Relaxed structures: amorphous SiO2/HfO2 with an oxide layer of 50% B and 50% Be

Each slab has the added oxide between SiO2 below and HfO2 above. Learned potentials melted, quenched and relaxed it. DFT then relaxed only its middle, for up to 12 steps.

A slab (B4Be4Hf24O106Si24), relaxed in r2SCAN:
162
Lattice="10.5 0 0 0 10.5 0 0 0 28" pbc="T T F"
O 4.412 6.795 5.169
O 7.144 5.593 5.271
O 6.762 8.245 5.309
O 9.366 8.758 5.318
O 7.743 0.365 5.503
O 1.712 7.989 5.5
O 1.966 5.513 5.705
Si 6.051 6.814 5.684
O 9.973 4.476 5.752
Si 2.872 6.86 5.89
Si 7.913 9.271 5.898
O 7.751 3.126 6.048
Si 8.308 4.665 6.074
Si 0.274 8.526 6.137
O 5.55 1.588 6.179
Si 7.18 1.645 6.378
Si 0.908 4.649 6.611
O 0.64 10.018 6.629
O 3.124 0.401 6.73
O 1.903 3.441 7.134
Si 4.538 0.977 7.297
O 5.881 6.712 7.296
O 10.245 7.582 7.337
O 8.402 5.485 7.471
O 3.268 7.054 7.468
O 7.734 9.245 7.547
Si 1.796 0.036 7.6
O 4.245 4.676 7.672
O 7.498 1.3 7.956
O 0.429 5.288 8.044
Si 3.195 3.532 8.146
Si 4.544 6.226 8.054
Si 9.655 6.299 8.122
O 5.365 10.351 8.147
O 4.045 2.17 8.255
O 1.057 1.199 8.494
Si 6.973 10.341 8.505
O 2.264 9.379 8.645
O 2.921 3.986 9.688
O 4.318 6.323 9.651
O 9.572 6.721 9.681
Si 0.273 1.18 9.903
O 7.452 9.962 9.972
O 9.291 1.885 10.075
O 1.631 6.07 10.293
Si 1.734 9.35 10.289
O 0.295 10.126 10.277
O 10.092 4.366 10.412
Si 3.113 5.452 10.362
Si 0.07 5.87 10.668
O 2.929 10.215 11.031
O 0.894 2.131 11.099
Si 9.954 2.962 11.16
O 1.377 8.256 11.424
Si 7.434 10.009 11.569
O 3.664 5.49 11.884
O 6.139 9.088 11.936
O 7.153 1.029 12.02
O 10.271 6.301 12.23
O 8.753 9.385 12.29
Be 0.33 7.756 12.42
Si 3.459 10.272 12.538
O 4.631 0.845 12.639
O 9.331 3.292 12.602
O 5.814 3.249 12.813
O 1.487 4.434 12.826
B 5.446 8.389 12.833
Si 6.009 1.65 12.968
O 4.058 8.677 12.972
Si 2.921 5.005 13.222
B 9.447 9.483 13.485
O 2.37 0.01 13.714
O 5.968 7.449 13.662
Hf 10.294 4.568 13.786
O 10.362 8.461 13.792
O 3.808 3.857 13.91
B 5.188 3.872 13.873
Be 3.34 7.794 14.207
O 2.857 6.31 14.274
O 9.269 10.48 14.363
O 6.395 1.451 14.502
O 5.827 4.457 14.909
O 10.31 2.757 15.091
O 9.59 5.973 15.058
Si 6.374 7.877 15.205
Si 2.605 10.307 15.337
O 1.309 4.49 15.388
O 3.095 8.713 15.417
O 5.746 9.339 15.427
O 7.926 7.705 15.559
Be 2.335 5.652 15.818
O 3.815 0.738 15.853
B 0.866 3.287 15.85
Hf 10.269 7.745 15.961
Hf 9.705 0.885 16.052
Be 8.389 6.222 16.119
O 1.122 10.399 16.068
Hf 5.812 0.871 16.241
O 5.438 6.963 16.206
O 7.797 0.348 16.627
O 1.466 6.864 16.589
Hf 5.452 4.868 16.781
O 3.425 5.193 16.913
O 1.253 2.656 16.961
O 7.441 5.368 16.972
O 6.034 2.784 17.175
Hf 4.404 8.629 17.233
O 9.379 6.822 17.435
O 9.779 9.527 17.436
O 9.21 2.172 17.637
O 2.917 9.714 17.865
O 5.777 9.914 17.885
Hf 1.117 9.796 18.45
Hf 7.702 9.811 18.431
Hf 2.309 6.309 18.47
O 4.011 7.232 18.516
Hf 7.522 2.917 18.587
Hf 0.283 2.981 18.709
Hf 8.167 6.048 18.844
O 9.124 4.252 18.989
O 1.436 4.589 19.127
O 6.55 4.668 19.134
O 7.335 7.943 19.075
O 1.02 1.125 19.181
O 1.254 7.924 19.151
O 7.233 1.069 19.258
O 5.115 2.784 20.827
O 10.369 2.783 20.803
O 5.114 6.284 20.826
O 10.367 6.282 20.803
O 5.114 9.783 20.827
O 10.367 9.782 20.803
O 2.397 2.776 21.012
O 7.642 2.786 21.011
O 2.396 6.278 21.01
O 7.641 6.283 21.011
O 2.397 9.779 21.013
O 7.639 9.784 21.013
Hf 1.282 1.028 21.291
Hf 6.527 1.034 21.308
Hf 1.282 4.528 21.288
Hf 6.527 4.533 21.309
Hf 1.281 8.029 21.288
Hf 6.527 8.032 21.309
Hf 3.862 2.777 22.41
Hf 9.119 2.783 22.391
Hf 3.861 6.278 22.408
Hf 9.119 6.282 22.391
Hf 3.862 9.777 22.41
Hf 9.118 9.782 22.391
O 2.714 1.027 22.831
O 5.157 1.031 22.783
O 7.971 1.036 22.826
O 10.41 1.032 22.759
O 2.714 4.528 22.826
O 5.157 4.531 22.784
O 7.972 4.535 22.827
O 10.412 4.529 22.759
O 2.714 8.027 22.826
O 5.157 8.029 22.783
O 7.972 8.032 22.825
O 10.411 8.033 22.758

A slab (B4Be4Hf24O106Si24), relaxed in r2SCAN:
162
Lattice="10.5 0 0 0 10.5 0 0 0 28" pbc="T T F"
O 4.008 6.889 5.19
O 0.987 2.714 5.328
O 1.86 5.415 5.316
O 1.375 8.033 5.374
O 0.278 0.039 5.52
O 5.607 4.732 5.56
O 6.736 7.254 5.574
O 9.162 8.438 5.728
Si 2.464 6.873 5.786
O 5.872 1.86 5.911
Si 0.933 4.253 5.949
Si 5.41 6.345 5.884
Si 0.179 8.973 6.027
O 9.908 4.815 6.055
Si 1.073 1.298 6.179
O 6.916 9.828 6.173
O 2.594 0.757 6.401
Si 6.163 3.413 6.377
O 7.766 3.491 6.396
Si 7.649 8.38 6.365
Si 6.219 0.589 6.908
Si 8.824 4.387 7.195
O 2.664 7.051 7.406
O 1.383 4.031 7.479
O 5.21 6.527 7.482
O 4.829 0.07 7.604
O 0.377 8.959 7.625
O 0.527 1.597 7.709
Si 3.307 0.58 7.855
O 5.564 3.476 7.878
O 8.032 5.595 7.875
O 7.292 1.156 8.02
O 7.77 8.082 7.976
Si 3.836 6.4 8.333
O 9.531 3.603 8.436
O 3.392 2.081 8.478
Si 0.557 3.048 8.458
O 3.46 4.846 8.456
Si 4.21 3.451 8.742
O 2.446 10.055 8.818
Si 8.005 6.793 8.921
Si 1.093 9.205 9.071
Si 7.267 0.971 9.637
O 9.384 6.921 9.728
O 4.2 7.109 9.744
O 1.359 7.77 9.768
O 1.199 2.905 9.926
O 6.785 6.438 9.911
O 8.83 0.994 9.977
O 6.539 10.092 10.117
O 4.716 3.644 10.247
O 0.252 9.918 10.263
O 0.966 5.368 10.421
Si 0.288 6.824 10.531
O 6.578 1.998 10.704
Si 5.484 6.906 10.72
Si 9.549 0.074 11.087
Si 1.384 3.992 11.126
O 5.957 8.121 11.63
Si 6.805 9.487 11.622
Si 4.418 4.248 11.706
O 8.451 9.514 11.703
O 2.842 3.994 11.807
O 4.975 5.806 11.831
O 8.367 3.274 12.031
O 10.464 7.135 12.081
Si 6.894 2.626 12.159
O 10.028 1.089 12.255
O 0.414 3.602 12.322
O 5.634 3.577 12.586
Si 9.712 2.625 12.707
O 6.164 10.197 12.912
B 0.441 6.455 13.197
O 1.706 6.151 13.375
O 7.045 1.746 13.529
O 7.633 6.137 13.498
B 6.442 0.559 13.946
Hf 5.697 5.664 14.123
B 8.625 6.781 14.125
O 3.882 4.917 14.154
O 9.958 6.109 14.155
O 9.577 2.694 14.289
Be 2.397 5.231 14.411
O 8.591 7.928 14.826
O 5.469 7.279 15.119
O 6.159 0.342 15.227
O 6.596 4.427 15.461
O 1.402 4.848 15.63
Hf 8.462 3.43 15.674
Be 0.087 5.767 15.693
Be 9.583 8.418 15.832
O 0.282 7.407 16.241
O 9.296 5.069 16.524
O 1.789 2.153 16.737
Be 1.567 3.724 16.671
O 9.514 9.691 16.751
O 9.608 2.217 16.942
O 7.118 2.417 16.862
O 4.367 5.667 17.038
Hf 5.489 7.554 17.033
O 1.551 9.317 17.013
O 4.363 9.408 16.977
O 4.619 2.306 17.134
B 1.207 7.974 17.06
Hf 5.796 0.495 17.191
Hf 0.48 0.676 17.298
Hf 5.76 4.084 17.362
O 6.844 8.997 17.45
O 6.853 6.206 17.671
O 1.917 7.313 18.036
O 2.02 4.12 18.142
Hf 3.098 2.293 18.448
Hf 8.593 5.641 18.476
Hf 3.126 9.374 18.512
Hf 8.459 9.403 18.485
Hf 8.387 2.332 18.579
Hf 3.131 5.722 18.562
O 1.922 0.597 18.74
O 7.229 0.62 18.657
O 7.202 4.015 18.756
O 9.324 7.541 18.907
O 4.433 0.501 18.972
O 9.77 0.561 18.979
O 4.411 4.037 19.049
O 4.349 7.586 18.96
O 9.686 3.999 19.071
O 8.493 2.288 20.649
O 8.496 5.79 20.646
O 8.492 9.298 20.646
O 3.242 2.284 20.66
O 3.242 5.783 20.661
O 3.238 9.291 20.661
O 0.524 5.786 20.848
O 5.77 5.789 20.847
O 5.768 9.289 20.848
O 0.524 2.289 20.852
O 5.77 2.286 20.855
O 0.521 9.29 20.854
Hf 4.654 0.537 21.144
Hf 9.908 0.54 21.134
Hf 4.657 4.037 21.141
Hf 9.909 4.036 21.131
Hf 4.656 7.538 21.141
Hf 9.911 7.538 21.13
Hf 1.994 2.285 22.247
Hf 7.248 2.286 22.237
Hf 1.993 5.783 22.244
Hf 7.246 5.789 22.231
Hf 1.992 9.287 22.247
Hf 7.245 9.289 22.233
O 3.29 0.536 22.622
O 8.541 0.54 22.609
O 3.29 4.033 22.617
O 8.541 4.039 22.602
O 3.291 7.536 22.617
O 8.543 7.541 22.599
O 0.846 0.538 22.668
O 6.1 0.535 22.666
O 0.846 4.038 22.668
O 6.101 4.041 22.662
O 0.848 7.535 22.662
O 6.102 7.539 22.661

A slab (B4Be4Hf24O106Si24), relaxed in r2SCAN:
162
Lattice="10.5 0 0 0 10.5 0 0 0 28" pbc="T T F"
O 7.545 0.778 5.106
O 10.329 0.141 5.223
O 1.851 8.677 5.334
O 4.796 1.503 5.45
O 2.276 0.732 5.6
O 6.737 3.185 5.619
O 2.401 5.958 5.552
Si 8.825 0.057 5.835
O 4.416 7.71 5.836
O 8.548 8.969 5.83
Si 6.364 1.635 5.864
Si 1.202 10.078 5.928
O 6.147 5.694 6.03
Si 2.773 7.508 5.988
O 2.776 3.269 6.11
Si 3.366 1.736 6.217
Si 2.027 4.667 6.52
O 0.393 4.509 6.566
Si 6.69 4.343 6.731
O 9.346 6.672 6.771
Si 5.548 6.995 6.792
Si 8.456 7.984 7.096
O 8.212 4.478 7.274
O 6.854 7.806 7.304
O 8.913 0.657 7.367
O 6.475 1.238 7.446
Si 9.656 5.201 7.382
O 0.888 9.844 7.518
O 2.497 7.604 7.587
O 3.584 1.217 7.733
O 5.593 3.934 7.873
O 2.55 5.073 8.008
O 4.798 6.534 8.152
Si 7.773 1.135 8.429
O 9.142 8.653 8.4
Si 3.217 6.475 8.498
Si 0.05 9.358 8.82
O 10.115 5.268 8.929
O 8.347 2.469 9.2
Si 3.7 1.185 9.328
Si 5.4 3.658 9.514
O 0.534 7.937 9.515
O 7.558 0.082 9.654
O 5.033 2.08 9.715
O 0.046 0.082 9.822
Si 10.139 6.609 9.949
O 2.385 1.881 9.989
O 3.687 10.166 9.962
O 3.103 6.762 10.077
O 4.202 4.472 10.227
O 8.547 6.896 10.332
O 6.775 4.032 10.429
Si 8.079 3.037 10.712
Si 3.888 5.811 11.14
Si 7.75 0.195 11.279
O 0.352 6.151 11.262
Si 0.21 10.386 11.427
Si 3.173 9.815 11.502
Si 2.148 1.839 11.597
O 7.732 1.772 11.645
O 9.202 3.822 11.593
O 5.36 6.279 11.554
O 1.55 9.425 11.641
Hf 7.288 6.489 11.759
O 9.165 10.018 11.844
O 6.441 10.088 11.95
O 0.637 1.348 11.975
O 3.211 0.776 12.236
O 2.43 3.271 12.16
O 4.216 8.798 12.204
Be 1.292 5.781 12.27
O 2.861 5.746 12.427
Si 5.643 9.134 12.993
Si 9.504 4.49 13.085
O 8.419 5.694 13.122
O 6.814 7.922 13.118
O 0.561 4.931 13.396
Hf 2.537 4.048 13.883
O 4.403 3.756 14.329
O 9.118 3.546 14.38
O 5.34 9.594 14.446
Be 7.513 7.675 14.614
O 1.675 2.696 14.929
O 8.762 8.351 15.117
O 6.994 4.215 15.269
B 8.308 3.767 15.432
O 6.746 6.64 15.413
Be 5.113 0.068 15.6
O 3.909 1.148 15.683
O 6.411 1.212 15.664
Hf 5.212 2.826 15.847
B 6.415 5.444 15.776
B 9.237 8.685 16.318
O 8.925 1.15 16.625
Hf 2.257 1.824 16.562
O 5.421 5.1 16.679
O 8.674 3.562 16.756
O 0.015 8.603 16.781
O 3.63 3.276 17.082
O 5.303 9.946 17.101
B 9.449 2.263 17.236
O 0.372 2.583 17.329
O 8.212 9.11 17.307
Hf 7.144 0.553 17.408
O 1.331 0.278 17.599
O 3.532 7.485 18.006
O 6.049 2.277 18.052
O 8.173 6.086 18.165
Hf 4.705 5.95 18.376
Hf 0.938 8.966 18.541
O 9.031 2.219 18.716
Be 9.621 6.129 18.727
Hf 4.626 9.032 18.722
Hf 8.045 4.047 18.771
O 2.62 1.947 19.021
Hf 4.294 2.929 19.003
O 5.965 7.4 18.951
Hf 7.901 8.04 18.958
Hf 0.612 1.563 19.085
O 9.956 7.553 19.118
O 3.371 4.752 19.276
O 6.574 9.918 19.309
O 6.164 4.614 19.359
O 9.841 4.766 19.376
O 2.833 9.701 19.372
O 10.14 10.255 19.387
O 1.116 3.421 20.99
O 4.617 3.421 20.988
O 8.12 3.423 20.986
O 1.109 8.672 20.983
O 4.618 8.671 20.983
O 8.128 8.673 20.983
O 1.116 0.699 21.177
O 4.618 0.696 21.179
O 8.119 0.699 21.174
O 1.115 5.947 21.179
O 4.616 5.946 21.18
O 8.117 5.949 21.175
Hf 2.864 4.832 21.473
Hf 6.367 4.832 21.47
Hf 9.865 4.83 21.47
Hf 2.865 10.085 21.466
Hf 6.37 10.084 21.464
Hf 9.867 10.08 21.468
Hf 1.116 2.165 22.572
Hf 4.618 2.168 22.569
Hf 8.119 2.166 22.568
Hf 1.114 7.419 22.567
Hf 4.617 7.418 22.566
Hf 8.119 7.418 22.566
O 2.867 3.461 22.945
O 6.369 3.46 22.941
O 9.863 3.458 22.944
O 2.863 8.711 22.934
O 6.37 8.711 22.934
O 9.868 8.71 22.946
O 2.867 1.019 22.994
O 6.368 1.019 22.992
O 9.867 1.015 22.995
O 2.865 6.272 22.995
O 6.367 6.27 22.993
O 9.864 6.267 22.995

A slab (B4Be4Hf24O106Si24), relaxed in r2SCAN:
162
Lattice="10.5 0 0 0 10.5 0 0 0 28" pbc="T T F"
O 3.939 5.173 5.229
O 6.318 6.711 5.206
O 8.316 8.392 5.384
O 9.181 1.003 5.526
O 1.421 1.264 5.46
O 1.202 4.577 5.524
O 3.978 0.631 5.661
O 8.992 4.563 5.722
O 10.44 6.802 5.732
O 5.67 9.144 5.692
O 0.269 9.429 5.66
O 6.534 1.057 5.885
Si 5.37 5.598 5.897
Si 0.126 0.5 6.043
Si 6.825 8.054 5.967
O 6.305 4.277 6.054
Si 2.709 4.539 6.117
Si 9.786 8.22 6.091
Si 10.389 5.257 6.205
Si 5.329 0.082 6.335
Si 2.78 1.459 6.329
O 3.137 3.019 6.414
Si 7.97 1.132 6.607
Si 7.769 4.099 6.712
O 8.038 2.604 7.242
O 4.993 6.322 7.298
O 2.613 5.385 7.501
O 7.034 8.044 7.596
O 0.086 0.824 7.656
O 9.595 8.329 7.706
O 8.042 10.459 7.719
O 2.591 0.856 7.83
O 10.423 5.112 7.839
O 5.168 0.045 7.958
O 7.86 4.992 8.062
Si 3.793 6.082 8.341
Si 8.206 8.943 8.285
Si 1.27 0.757 8.757
Si 9.235 4.966 8.931
O 3.346 7.469 9.078
Si 5.026 0.384 9.539
O 4.378 5.127 9.473
O 1.056 9.852 9.516
O 1.282 1.98 9.771
O 9.46 3.619 9.815
O 4.201 1.781 9.903
O 8.118 8.88 9.854
O 9.1 6.102 10.125
O 6.467 0.57 10.245
O 4.234 9.64 10.242
Si 3.589 8.181 10.504
Be 5.329 4.988 10.602
B 9.213 2.836 10.904
O 6.704 5.459 11.055
Si 1.065 9.479 11.087
O 7.956 2.383 11.156
O 2.171 8.348 11.3
Si 1.262 1.89 11.377
Si 4.194 2.419 11.404
Si 8.118 6.007 11.437
Si 8.549 8.96 11.361
O 4.467 7.299 11.566
O 10.129 8.945 11.606
Si 6.91 1.236 11.739
O 10.29 2.481 11.746
O 4.748 3.942 11.699
O 1.393 0.348 11.867
O 2.64 2.54 11.962
O 7.959 7.596 12.068
O 7.925 10.291 12.074
O 5.292 1.516 12.194
O 8.864 5.282 12.691
Be 4.702 4.417 13.167
Si 4.529 7.125 13.191
O 7.293 1.611 13.453
O 3.792 5.681 13.618
Be 7.29 7.794 13.613
O 6.021 7.011 13.718
O 3.785 8.392 13.855
Hf 8.574 0.146 14.135
O 10.456 0.686 14.164
Si 9.196 4.971 14.267
O 5.02 3.659 14.444
O 10.332 3.823 14.383
O 7.973 8.841 14.417
B 2.919 8.749 14.839
O 7.861 4.299 14.935
O 9.689 6.308 15.046
Hf 0.658 2.23 15.114
Hf 6.697 2.767 15.091
O 2.485 2.892 15.311
O 1.958 7.889 15.259
Hf 3.231 4.68 15.435
O 3.098 10.015 15.39
O 8.031 1.042 15.849
Hf 0.405 7.304 16.304
B 4.046 10.215 16.362
O 1.505 5.315 16.532
O 10.098 9.074 16.548
O 4.619 0.908 16.627
O 0.045 1.709 16.912
O 4.368 5.196 16.875
O 6.218 3.051 17.018
O 4.373 9.047 17.107
Hf 8.906 10.435 17.432
Be 8.115 7.161 17.902
O 9.414 6.231 18.012
O 6.634 6.812 18.001
Hf 5.887 4.884 18.133
O 8.074 8.671 18.073
O 1.617 7.301 18.224
O 6.982 0.314 18.26
Hf 5.489 1.632 18.323
O 2.153 0.059 18.36
O 7.842 4.423 18.381
B 9.065 4.896 18.379
Hf 1.416 5.106 18.52
Hf 6.053 8.823 18.523
Hf 1.072 1.62 18.604
O 2.152 3.349 18.598
Hf 2.91 8.763 18.69
O 10.126 4.094 18.818
O 9.915 0.403 19.071
O 4.858 3.494 19.122
O 4.456 7.483 19.124
O 4.624 10.407 19.153
O 0.742 1.888 20.679
O 5.993 1.889 20.681
O 0.743 5.398 20.677
O 5.993 5.394 20.68
O 0.745 8.895 20.678
O 5.994 8.895 20.68
O 3.466 1.898 20.874
O 8.715 1.899 20.874
O 3.466 5.398 20.875
O 8.714 5.398 20.873
O 3.466 8.897 20.873
O 8.717 8.896 20.874
Hf 4.581 0.147 21.163
Hf 9.831 0.148 21.162
Hf 4.58 3.648 21.167
Hf 9.829 3.649 21.163
Hf 4.581 7.149 21.164
Hf 9.831 7.148 21.162
Hf 1.995 1.895 22.263
Hf 7.245 1.895 22.265
Hf 1.994 5.397 22.263
Hf 7.246 5.397 22.265
Hf 1.995 8.896 22.263
Hf 7.247 8.896 22.264
O 0.702 0.147 22.635
O 5.953 0.148 22.636
O 0.702 3.649 22.633
O 5.952 3.647 22.638
O 0.702 7.149 22.635
O 5.952 7.151 22.636
O 3.142 0.147 22.687
O 8.394 0.146 22.687
O 3.143 3.647 22.691
O 8.393 3.648 22.69
O 3.143 7.147 22.688
O 8.394 7.145 22.689

A slab (B4Be4Hf24O106Si24), relaxed in r2SCAN:
162
Lattice="10.5 0 0 0 10.5 0 0 0 28" pbc="T T F"
O 1.486 5.811 5.125
O 1.448 0.438 5.418
O 2.027 2.975 5.38
O 0.643 8.482 5.481
O 9.312 0.175 5.799
O 3.98 1.221 5.796
Si 1.259 4.335 5.838
O 10.128 4.132 5.877
O 6.756 0.891 5.961
Si 1.515 7.2 6.034
O 5.111 9.277 6.042
Si 0.287 9.986 6.04
Si 2.407 1.551 6.114
O 3.102 7.544 6.247
Si 5.26 0.381 6.367
Si 8.188 0.898 6.773
Si 4.492 8.036 6.925
O 8.543 2.497 7.1
Si 9.067 4.085 7.133
O 7.865 5.227 7.054
O 5.612 6.841 7.121
O 1.867 4.511 7.341
O 0.76 6.857 7.44
O 2.063 1.444 7.745
O 0.387 9.993 7.664
Si 6.961 6.324 7.92
O 5.217 0.581 7.967
O 8.077 10.421 8.119
Si 0.943 5.465 8.261
O 10.018 4.666 8.384
O 7.754 7.709 8.352
O 4.125 8.691 8.382
Si 0.948 0.635 8.665
O 10.26 1.72 9.065
Si 7.707 9.15 9.055
Si 4.861 9.972 9.075
O 6.944 5.486 9.375
O 1.535 5.734 9.701
O 6.236 9.371 9.658
O 1.51 0.158 10.077
O 4.155 0.097 10.349
O 8.637 9.06 10.356
Si 9.585 2.167 10.49
O 8.727 3.566 10.451
Si 7.56 4.739 10.706
O 8.581 1.036 11.042
Si 1.608 6.24 11.205
O 1.028 7.74 11.385
Si 1.565 0.924 11.533
O 6.313 4.111 11.496
O 0.354 2.031 11.55
O 3.16 6.04 11.649
Si 8.592 10.035 11.648
Si 4.299 0.847 11.782
O 2.932 1.731 11.832
O 8.177 5.818 11.791
O 5.584 1.756 11.92
O 0.809 5.166 12.146
O 9.836 9.511 12.492
Si 0.783 8.807 12.626
O 1.642 10.19 12.574
Si 6.164 3.036 12.719
O 3.388 8.075 12.748
O 7.343 10.055 12.671
B 3.568 6.69 12.762
O 4.384 10.235 12.946
B 4.452 8.897 13.028
O 7.605 2.727 13.371
Si 8.1 6.24 13.355
O 5.59 8.231 13.358
O 8.077 7.806 13.621
Si 0.401 4.972 13.671
Si 6.971 8.97 13.814
Be 8.915 2.508 13.909
O 10.325 3.458 13.862
O 5.144 3.552 13.857
O 3.895 6.092 13.939
O 9.592 5.922 13.996
O 0.961 7.926 13.957
O 7.008 5.557 14.298
O 9.789 1.549 14.808
B 0.323 2.464 14.771
O 1.294 5.618 14.845
Be 0.163 6.922 14.832
Hf 5.336 5.05 15.141
O 6.763 9.463 15.305
O 1.453 2.599 15.396
Hf 2.765 7.145 15.48
O 9.526 9.491 15.522
O 2.768 9.037 15.666
Be 9.688 0.449 15.968
B 9.421 8.363 16.192
O 10.418 7.407 16.281
O 4.51 6.604 16.37
O 5.53 3.878 16.773
O 0.502 0.583 17.022
O 8.433 0.817 17.033
O 8.444 3.811 17.004
O 8.392 8.011 17.078
O 3.057 0.736 17.21
O 5.874 0.817 17.212
Hf 7.04 9.645 17.266
Hf 1.853 2.381 17.393
O 2.615 4.295 17.375
Hf 1.875 9.515 17.378
Hf 6.972 2.514 17.509
O 2.287 7.27 17.459
Be 1.919 5.684 18.064
O 5.436 9.054 18.3
O 0.356 5.669 18.39
Hf 4.294 7.362 18.532
O 0.268 2.555 18.582
Hf 4.369 4.195 18.641
Hf 9.447 4.159 18.644
Hf 9.694 7.349 18.615
O 0.191 9.169 18.619
Hf 9.645 0.595 18.688
Hf 4.436 0.671 18.666
O 5.462 5.855 18.804
O 5.567 2.53 18.98
O 3.07 2.34 19.115
O 8.402 5.902 19.146
O 3.037 9.429 19.061
O 8.155 9.655 19.086
O 8.252 2.353 19.153
O 2.973 5.811 19.232
O 4.194 0.629 20.78
O 9.441 0.638 20.768
O 4.198 4.131 20.777
O 9.442 4.135 20.771
O 4.198 7.623 20.783
O 9.445 7.632 20.772
O 1.667 0.624 20.964
O 6.913 0.639 20.972
O 1.667 4.123 20.966
O 6.915 4.14 20.977
O 1.671 7.622 20.971
O 6.916 7.635 20.975
Hf 2.783 2.375 21.257
Hf 8.029 2.388 21.256
Hf 2.785 5.872 21.261
Hf 8.031 5.887 21.261
Hf 2.784 9.375 21.262
Hf 8.028 9.387 21.255
Hf 0.194 0.626 22.352
Hf 5.445 0.633 22.365
Hf 0.195 4.124 22.355
Hf 5.444 4.134 22.367
Hf 0.196 7.624 22.356
Hf 5.446 7.631 22.37
O 4.151 2.383 22.734
O 9.401 2.384 22.728
O 4.148 5.875 22.742
O 9.399 5.882 22.734
O 4.147 9.381 22.741
O 9.398 9.387 22.726
O 1.343 2.372 22.779
O 6.594 2.385 22.787
O 1.34 5.871 22.779
O 6.593 5.887 22.793
O 1.339 9.374 22.779
O 6.59 9.385 22.784

A slab (B4Be4Hf24O106Si24), relaxed in r2SCAN:
162
Lattice="10.5 0 0 0 10.5 0 0 0 28" pbc="T T F"
O 3.78 10.468 5.11
O 1.109 0.936 5.189
O 9.047 0.356 5.399
O 6.567 9.819 5.369
O 8.426 7.992 5.527
Si 2.573 0.771 5.869
Si 8.095 9.594 5.901
Si 10.237 1.318 6.024
O 10.096 2.97 6.034
O 6.473 6.124 6.026
Si 5.128 10.182 6.034
O 3.135 2.263 6.208
O 8.878 5.301 6.273
Si 7.968 6.648 6.383
O 5.051 3.951 6.553
O 5.435 1.147 6.716
O 4.681 8.892 6.919
Si 4.541 2.48 7.004
Si 9.962 4.317 6.996
Si 5.628 5.337 7.176
O 0.673 5.413 7.275
O 2.347 10.496 7.305
O 8.275 9.634 7.514
O 10.433 0.871 7.578
O 2.32 7.533 7.694
O 4.578 6.407 7.784
Si 3.906 7.888 7.933
O 7.896 7.128 7.952
Si 0.96 6.769 8.169
O 10.276 7.886 8.157
Si 1.273 0.52 8.409
O 9.624 3.639 8.443
O 6.603 4.826 8.375
Si 8.754 8.41 8.465
O 4.354 2.448 8.611
O 1.844 1.869 9.107
O 4.529 8.413 9.404
O 0.898 9.936 9.556
Si 3.359 1.781 9.701
O 1.247 6.305 9.682
O 3.694 0.237 9.894
Si 9.245 3.616 9.998
Si 6.784 5.125 9.968
O 8.36 8.765 9.97
Be 5.069 10.276 10.06
O 8.374 2.292 10.316
O 8.351 4.94 10.32
O 6.314 6.637 10.299
O 6.311 0.493 10.404
Si 4.942 7.38 10.626
O 0.13 3.726 10.832
O 3.723 6.343 10.795
O 5.926 4.19 10.98
Si 2.143 6.712 10.959
O 3.499 2.522 11.119
Si 1.072 9.524 11.131
Si 7.418 1.319 11.223
O 2.145 8.295 11.243
Si 8.68 9.133 11.518
O 10.229 8.786 11.705
O 8.405 0.185 11.854
O 5.191 8.333 11.915
O 1.403 0.283 12.008
O 1.579 5.754 12.105
Si 0.723 4.376 12.173
O 6.795 2.243 12.429
Si 6.067 3.705 12.541
O 7.762 8.216 12.522
Si 3.265 2.685 12.69
O 1.781 3.334 12.842
O 10.006 4.721 13.149
Si 6.279 8.445 13.127
O 4.565 3.483 13.214
Be 1.381 1.016 13.282
O 6.796 4.773 13.477
O 3.011 1.378 13.691
O 6.047 9.865 13.808
Be 7.065 5.991 14.3
O 5.987 7.272 14.277
O 0.364 1.332 14.355
O 0.956 6.908 14.847
Hf 10.118 5.393 14.95
B 6.243 0.021 15.018
B 2.14 6.271 15.028
B 0.458 2.342 15.222
O 3.334 6.965 15.238
O 2.033 4.923 15.322
O 8.276 6.163 15.279
Be 4.83 7.461 15.352
O 9.97 3.333 15.451
O 7.445 0.178 15.581
O 5.093 0.451 15.627
Hf 3.203 0.927 15.697
O 1.689 2.464 15.914
O 2.602 9.594 16.233
O 4.983 8.089 16.8
Hf 2.757 3.916 17.023
O 8.68 8.595 17.038
O 9.68 1.549 17.099
O 3.949 2.211 17.103
O 9.791 5.201 17.065
O 4.328 5.259 17.123
Hf 8.594 3.329 17.189
Hf 3.136 7.258 17.376
Hf 8.347 10.491 17.364
Hf 8.354 6.75 17.501
B 2.023 9.682 17.496
O 7.228 4.837 17.624
O 7.083 2.141 17.674
O 1.752 0.437 17.941
O 1.926 5.751 17.852
O 1.881 8.537 18.194
O 1.503 3.346 18.519
O 6.718 10.302 18.492
Hf 5.348 1.603 18.562
Hf 0.355 1.549 18.735
Hf 5.57 5.292 18.66
O 6.773 7.087 18.715
Hf 5.568 8.738 18.716
Hf 0.334 5.112 18.799
O 9.484 3.42 19.043
O 9.541 6.668 19.125
O 4.219 7.007 19.127
O 4.311 10.395 19.118
O 9.485 0.128 19.171
O 4.696 3.472 19.184
O 0.248 1.685 20.813
O 5.501 1.685 20.819
O 0.252 5.181 20.811
O 5.501 5.187 20.82
O 0.25 8.682 20.813
O 5.504 8.682 20.818
O 2.976 1.688 21.015
O 8.222 1.686 21.007
O 2.974 5.189 21.014
O 8.224 5.189 21.006
O 2.973 8.69 21.015
O 8.225 8.686 21.007
Hf 4.09 3.439 21.304
Hf 9.338 3.437 21.293
Hf 4.088 6.94 21.305
Hf 9.34 6.937 21.294
Hf 4.09 10.438 21.306
Hf 9.339 10.438 21.295
Hf 1.502 1.687 22.399
Hf 6.755 1.685 22.401
Hf 1.502 5.185 22.4
Hf 6.757 5.187 22.401
Hf 1.5 8.686 22.401
Hf 6.758 8.684 22.401
O 0.209 3.437 22.767
O 2.65 3.437 22.828
O 5.462 3.439 22.776
O 7.903 3.437 22.82
O 0.208 6.937 22.768
O 2.648 6.937 22.828
O 5.462 6.942 22.775
O 7.905 6.935 22.824
O 0.209 10.436 22.768
O 2.649 10.438 22.83
O 5.463 10.436 22.776
O 7.905 10.436 22.823
